Relaxed structures from a DFT study of these cases, among others:
- a bilayer of MoSSe (S-Mo-Se from the bottom) on WSe2 in AbA BaB stacking; sites lettered from the bottom, anions in capitals, strained to a common lattice
- a bilayer of MoSSe (S-Mo-Se from the bottom) on WSe2 in AbA CbC stacking; sites lettered from the bottom, anions in capitals, strained to a common lattice
- a bilayer of MoSSe (S-Mo-Se from the bottom) on WSe2 midway between AbA BaB and AbA CbC stacking; sites lettered from the bottom, anions in capitals, strained to a common lattice
- a bilayer of MoSSe (S-Mo-Se from the bottom) on WSe2 in AbA AcA stacking; sites lettered from the bottom, anions in capitals, strained to a common lattice
- a bilayer of MoSSe (S-Mo-Se from the bottom) on WSe2 sliding from AbA BaB to AbA CbC stacking; sites lettered from the bottom, anions in capitals, strained to a common lattice
- a bilayer of MoSSe (S-Mo-Se from the bottom) on WSe2 with its upper layer shifted 1/6 of the cell's long diagonal from AbA AcA stacking; sites lettered from the bottom, anions in capitals, strained to a common lattice
- a bilayer of MoSSe (S-Mo-Se from the bottom) on WSe2 with its upper layer shifted 5/12 of the cell's long diagonal from AbA AcA stacking; sites lettered from the bottom, anions in capitals, strained to a common lattice
- a bilayer of MoSSe (S-Mo-Se from the bottom) on WSe2 with its upper layer shifted 7/12 of the cell's long diagonal from AbA AcA stacking; sites lettered from the bottom, anions in capitals, strained to a common lattice

They can include metastable forms, forms that only their symmetry keeps from distorting, and reference structures, such as a clean host or a free molecule. Many lattices were held, and may come from another functional.

A free-standing sheet (2 Se and 1 W atoms), relaxed in r2SCAN+rVV10:
3
Lattice="2.8308 -1.6344 0 2.8308 1.6344 0 0 0 18" pbc="T T F"
Se 0 0 7.321
W 1.887 0 9
Se 0 0 10.679

A free-standing sheet (1 Mo, 1 S, 3 Se and 1 W atoms), relaxed in r2SCAN+rVV10:
6
Lattice="2.8308 -1.6344 0 2.8308 1.6344 0 0 0 24" pbc="T T F"
Se 0 0 6.848
W 1.887 0 8.527
Se 0 0 10.208
S 0 0 13.954
Mo 3.774 0 15.469
Se 0 0 17.152

A free-standing sheet (1 Mo, 1 S, 3 Se and 1 W atoms), relaxed in r2SCAN+rVV10 with the layers' lateral shift held:
6
Lattice="2.8308 -1.6344 0 2.8308 1.6344 0 0 0 24" pbc="T T F"
Se 0.003 0 6.967
W 1.887 0 8.646
Se 5.659 0 10.327
S 0.946 0 13.835
Mo 4.718 0 15.35
Se 0.941 0 17.033

A free-standing sheet (1 Mo, 1 S, 3 Se and 1 W atoms), relaxed in r2SCAN+rVV10:
6
Lattice="2.8308 -1.6344 0 2.8308 1.6344 0 0 0 24" pbc="T T F"
Se 0 0 7.131
W 1.887 0 8.811
Se 0 0 10.491
S 1.887 0 13.67
Mo 0 0 15.186
Se 1.887 0 16.869

A free-standing sheet (1 Mo, 1 S, 3 Se and 1 W atoms), relaxed in r2SCAN+rVV10 with the layers' lateral shift held:
6
Lattice="2.8308 -1.6344 0 2.8308 1.6344 0 0 0 24" pbc="T T F"
Se 5.66 0 7.106
W 1.887 0 8.785
Se 0.001 0 10.466
S 2.358 0 13.696
Mo 0.472 0 15.212
Se 2.36 0 16.894

A free-standing sheet (1 Mo, 1 S, 3 Se and 1 W atoms), relaxed in r2SCAN+rVV10 with the layers' lateral shift held:
6
Lattice="2.8308 -1.6344 0 2.8308 1.6344 0 0 0 24" pbc="T T F"
Se 5.661 0 7.071
W 1.888 0 8.75
Se 0 0 10.431
S 2.83 0 13.731
Mo 0.943 0 15.246
Se 2.832 0 16.929

A free-standing sheet (1 Mo, 1 S, 3 Se and 1 W atoms), relaxed in r2SCAN+rVV10 with the layers' lateral shift held:
6
Lattice="2.8308 -1.6344 0 2.8308 1.6344 0 0 0 24" pbc="T T F"
Se 0 0 7.084
W 1.888 0 8.763
Se 5.661 0 10.443
S 3.303 0 13.718
Mo 1.415 0 15.233
Se 3.302 0 16.916

A free-standing sheet (1 Mo, 1 S, 3 Se and 1 W atoms), relaxed in r2SCAN+rVV10:
6
Lattice="2.8308 -1.6344 0 2.8308 1.6344 0 0 0 24" pbc="T T F"
Se 0 0 7.107
W 1.887 0 8.787
Se 0 0 10.466
S 3.774 0 13.695
Mo 1.887 0 15.21
Se 3.774 0 16.893

A free-standing sheet (1 Mo, 1 S, 3 Se and 1 W atoms), relaxed in r2SCAN+rVV10 with the layers' lateral shift held:
6
Lattice="2.8308 -1.6344 0 2.8308 1.6344 0 0 0 24" pbc="T T F"
Se 5.66 0 6.958
W 1.887 0 8.637
Se 0.002 0 10.318
S 4.716 0 13.844
Mo 2.831 0 15.359
Se 4.72 0 17.042

A free-standing sheet (1 Mo, 1 S and 1 Se atoms), relaxed in rev-vdW-DF2:
3
Lattice="2.8254 -1.6313 0 2.8254 1.6313 0 0 0 18" pbc="T T F"
S 0 0 7.387
Mo 1.884 0 8.913
Se 0 0 10.613

A free-standing sheet (1 Mo, 1 S, 3 Se and 1 W atoms), relaxed in rev-vdW-DF2:
6
Lattice="2.8254 -1.6313 0 2.8254 1.6313 0 0 0 24" pbc="T T F"
Se 0 0 6.854
W 1.884 0 8.554
Se 0 0 10.256
S 0 0 13.919
Mo 3.767 0 15.445
Se 0 0 17.146

A free-standing sheet (1 Mo, 1 S, 3 Se and 1 W atoms), relaxed in rev-vdW-DF2 with the layers' lateral shift held:
6
Lattice="2.8254 -1.6313 0 2.8254 1.6313 0 0 0 24" pbc="T T F"
Se 0.003 0 6.97
W 1.884 0 8.67
Se 5.648 0 10.372
S 0.945 0 13.803
Mo 4.709 0 15.329
Se 0.939 0 17.03

A free-standing sheet (1 Mo, 1 S, 3 Se and 1 W atoms), relaxed in rev-vdW-DF2:
6
Lattice="2.8254 -1.6313 0 2.8254 1.6313 0 0 0 24" pbc="T T F"
Se 0 0 7.14
W 1.884 0 8.84
Se 0 0 10.542
S 1.884 0 13.632
Mo 0 0 15.16
Se 1.884 0 16.86

A free-standing sheet (1 Mo, 1 S, 3 Se and 1 W atoms), relaxed in rev-vdW-DF2 with the layers' lateral shift held:
6
Lattice="2.8254 -1.6313 0 2.8254 1.6313 0 0 0 24" pbc="T T F"
Se 5.649 0 7.11
W 1.884 0 8.81
Se 0.001 0 10.513
S 2.353 0 13.662
Mo 0.471 0 15.19
Se 2.356 0 16.89

A free-standing sheet (1 Mo, 1 S, 3 Se and 1 W atoms), relaxed in rev-vdW-DF2 with the layers' lateral shift held:
6
Lattice="2.8254 -1.6313 0 2.8254 1.6313 0 0 0 24" pbc="T T F"
Se 5.65 0 7.079
W 1.884 0 8.779
Se 0 0 10.481
S 2.825 0 13.694
Mo 0.941 0 15.221
Se 2.826 0 16.921

A free-standing sheet (1 Mo, 1 S, 3 Se and 1 W atoms), relaxed in rev-vdW-DF2 with the layers' lateral shift held:
6
Lattice="2.8254 -1.6313 0 2.8254 1.6313 0 0 0 24" pbc="T T F"
Se 0 0 7.09
W 1.884 0 8.79
Se 5.65 0 10.491
S 3.297 0 13.683
Mo 1.412 0 15.209
Se 3.296 0 16.91

A free-standing sheet (1 Mo, 1 S, 3 Se and 1 W atoms), relaxed in rev-vdW-DF2:
6
Lattice="2.8254 -1.6313 0 2.8254 1.6313 0 0 0 24" pbc="T T F"
Se 0 0 7.118
W 1.884 0 8.818
Se 0 0 10.519
S 3.767 0 13.655
Mo 1.884 0 15.181
Se 3.767 0 16.882

A free-standing sheet (1 Mo, 1 S, 3 Se and 1 W atoms), relaxed in rev-vdW-DF2 with the layers' lateral shift held:
6
Lattice="2.8254 -1.6313 0 2.8254 1.6313 0 0 0 24" pbc="T T F"
Se 5.649 0 6.96
W 1.883 0 8.66
Se 0.002 0 10.361
S 4.707 0 13.813
Mo 2.826 0 15.34
Se 4.711 0 17.04

A free-standing sheet (2 Se and 1 W atoms), relaxed in optB86b-vdW:
3
Lattice="2.8234 -1.6301 0 2.8234 1.6301 0 0 0 18" pbc="T T F"
Se 0 0 7.299
W 1.882 0 9
Se 0 0 10.701

A free-standing sheet (1 Mo, 1 S, 3 Se and 1 W atoms), relaxed in optB86b-vdW:
6
Lattice="2.8234 -1.6301 0 2.8234 1.6301 0 0 0 24" pbc="T T F"
Se 0 0 6.848
W 1.882 0 8.549
Se 0 0 10.252
S 0 0 13.924
Mo 3.765 0 15.451
Se 0 0 17.152

A free-standing sheet (1 Mo, 1 S, 3 Se and 1 W atoms), relaxed in optB86b-vdW with the layers' lateral shift held:
6
Lattice="2.8234 -1.6301 0 2.8234 1.6301 0 0 0 24" pbc="T T F"
Se 0.003 0 6.963
W 1.882 0 8.664
Se 5.644 0 10.367
S 0.944 0 13.809
Mo 4.706 0 15.336
Se 0.938 0 17.036

A free-standing sheet (1 Mo, 1 S, 3 Se and 1 W atoms), relaxed in optB86b-vdW:
6
Lattice="2.8234 -1.6301 0 2.8234 1.6301 0 0 0 24" pbc="T T F"
Se 0 0 7.131
W 1.882 0 8.832
Se 0 0 10.535
S 1.882 0 13.64
Mo 0 0 15.168
Se 1.882 0 16.869

A free-standing sheet (1 Mo, 1 S, 3 Se and 1 W atoms), relaxed in optB86b-vdW with the layers' lateral shift held:
6
Lattice="2.8234 -1.6301 0 2.8234 1.6301 0 0 0 24" pbc="T T F"
Se 5.645 0 7.103
W 1.883 0 8.804
Se 0.001 0 10.506
S 2.351 0 13.669
Mo 0.47 0 15.197
Se 2.354 0 16.897

A free-standing sheet (1 Mo, 1 S, 3 Se and 1 W atoms), relaxed in optB86b-vdW with the layers' lateral shift held:
6
Lattice="2.8234 -1.6301 0 2.8234 1.6301 0 0 0 24" pbc="T T F"
Se 5.646 0 7.07
W 1.883 0 8.771
Se 0 0 10.474
S 2.823 0 13.702
Mo 0.941 0 15.229
Se 2.824 0 16.93

A free-standing sheet (1 Mo, 1 S, 3 Se and 1 W atoms), relaxed in optB86b-vdW with the layers' lateral shift held:
6
Lattice="2.8234 -1.6301 0 2.8234 1.6301 0 0 0 24" pbc="T T F"
Se 0 0 7.08
W 1.883 0 8.781
Se 5.646 0 10.483
S 3.295 0 13.692
Mo 1.411 0 15.219
Se 3.294 0 16.92

A free-standing sheet (1 Mo, 1 S, 3 Se and 1 W atoms), relaxed in optB86b-vdW:
6
Lattice="2.8234 -1.6301 0 2.8234 1.6301 0 0 0 24" pbc="T T F"
Se 0 0 7.106
W 1.882 0 8.808
Se 0 0 10.509
S 3.765 0 13.666
Mo 1.882 0 15.192
Se 3.765 0 16.894

A free-standing sheet (1 Mo, 1 S, 3 Se and 1 W atoms), relaxed in optB86b-vdW with the layers' lateral shift held:
6
Lattice="2.8234 -1.6301 0 2.8234 1.6301 0 0 0 24" pbc="T T F"
Se 5.645 0 6.954
W 1.882 0 8.655
Se 0.002 0 10.357
S 4.703 0 13.818
Mo 2.824 0 15.345
Se 4.708 0 17.046

A free-standing sheet (1 Mo, 1 S and 1 Se atoms), relaxed in LDA:
3
Lattice="2.7853 -1.6081 0 2.7853 1.6081 0 0 0 18" pbc="T T F"
S 0 0 7.403
Mo 1.857 0 8.913
Se 0 0 10.597

A free-standing sheet (1 Mo, 1 S, 3 Se and 1 W atoms), relaxed in LDA:
6
Lattice="2.7853 -1.6081 0 2.7853 1.6081 0 0 0 24" pbc="T T F"
Se 0 0 6.887
W 1.857 0 8.572
Se 0 0 10.259
S 0 0 13.918
Mo 3.714 0 15.429
Se 0 0 17.112

A free-standing sheet (1 Mo, 1 S, 3 Se and 1 W atoms), relaxed in LDA with the layers' lateral shift held:
6
Lattice="2.7853 -1.6081 0 2.7853 1.6081 0 0 0 24" pbc="T T F"
Se 0.002 0 7.023
W 1.857 0 8.708
Se 5.569 0 10.395
S 0.93 0 13.781
Mo 4.642 0 15.293
Se 0.926 0 16.977

A free-standing sheet (1 Mo, 1 S, 3 Se and 1 W atoms), relaxed in LDA:
6
Lattice="2.7853 -1.6081 0 2.7853 1.6081 0 0 0 24" pbc="T T F"
Se 0 0 7.227
W 1.857 0 8.911
Se 0 0 10.6
S 1.857 0 13.576
Mo 0 0 15.09
Se 1.857 0 16.773

A free-standing sheet (1 Mo, 1 S, 3 Se and 1 W atoms), relaxed in LDA with the layers' lateral shift held:
6
Lattice="2.7853 -1.6081 0 2.7853 1.6081 0 0 0 24" pbc="T T F"
Se 5.569 0 7.192
W 1.857 0 8.877
Se 0.001 0 10.564
S 2.319 0 13.611
Mo 0.464 0 15.124
Se 2.323 0 16.808

A free-standing sheet (1 Mo, 1 S, 3 Se and 1 W atoms), relaxed in LDA with the layers' lateral shift held:
6
Lattice="2.7853 -1.6081 0 2.7853 1.6081 0 0 0 24" pbc="T T F"
Se 5.569 0 7.15
W 1.857 0 8.835
Se 0.001 0 10.522
S 2.784 0 13.654
Mo 0.928 0 15.166
Se 2.787 0 16.85

A free-standing sheet (1 Mo, 1 S, 3 Se and 1 W atoms), relaxed in LDA with the layers' lateral shift held:
6
Lattice="2.7853 -1.6081 0 2.7853 1.6081 0 0 0 24" pbc="T T F"
Se 0 0 7.157
W 1.857 0 8.842
Se 0 0 10.528
S 3.25 0 13.648
Mo 1.392 0 15.159
Se 3.249 0 16.844

A free-standing sheet (1 Mo, 1 S, 3 Se and 1 W atoms), relaxed in LDA:
6
Lattice="2.7853 -1.6081 0 2.7853 1.6081 0 0 0 24" pbc="T T F"
Se 0 0 7.189
W 1.857 0 8.874
Se 0 0 10.56
S 3.714 0 13.616
Mo 1.857 0 15.127
Se 3.714 0 16.811

A free-standing sheet (1 Mo, 1 S, 3 Se and 1 W atoms), relaxed in LDA with the layers' lateral shift held:
6
Lattice="2.7853 -1.6081 0 2.7853 1.6081 0 0 0 24" pbc="T T F"
Se 5.569 0 7.003
W 1.857 0 8.688
Se 0.001 0 10.374
S 4.641 0 13.802
Mo 2.785 0 15.314
Se 4.643 0 16.997

A free-standing sheet (1 Mo, 1 S, 3 Se and 1 W atoms), relaxed in r2SCAN+rVV10 with the layers' lateral shift held:
6
Lattice="2.8308 -1.6344 0 2.8308 1.6344 0 0 0 24" pbc="T T F"
Se 2.83 1.632 7.031
W 1.887 0 8.71
Se 2.831 -1.631 10.391
S 2.831 0.405 13.771
Mo 0.943 0.409 15.286
Se 2.831 0.412 16.969
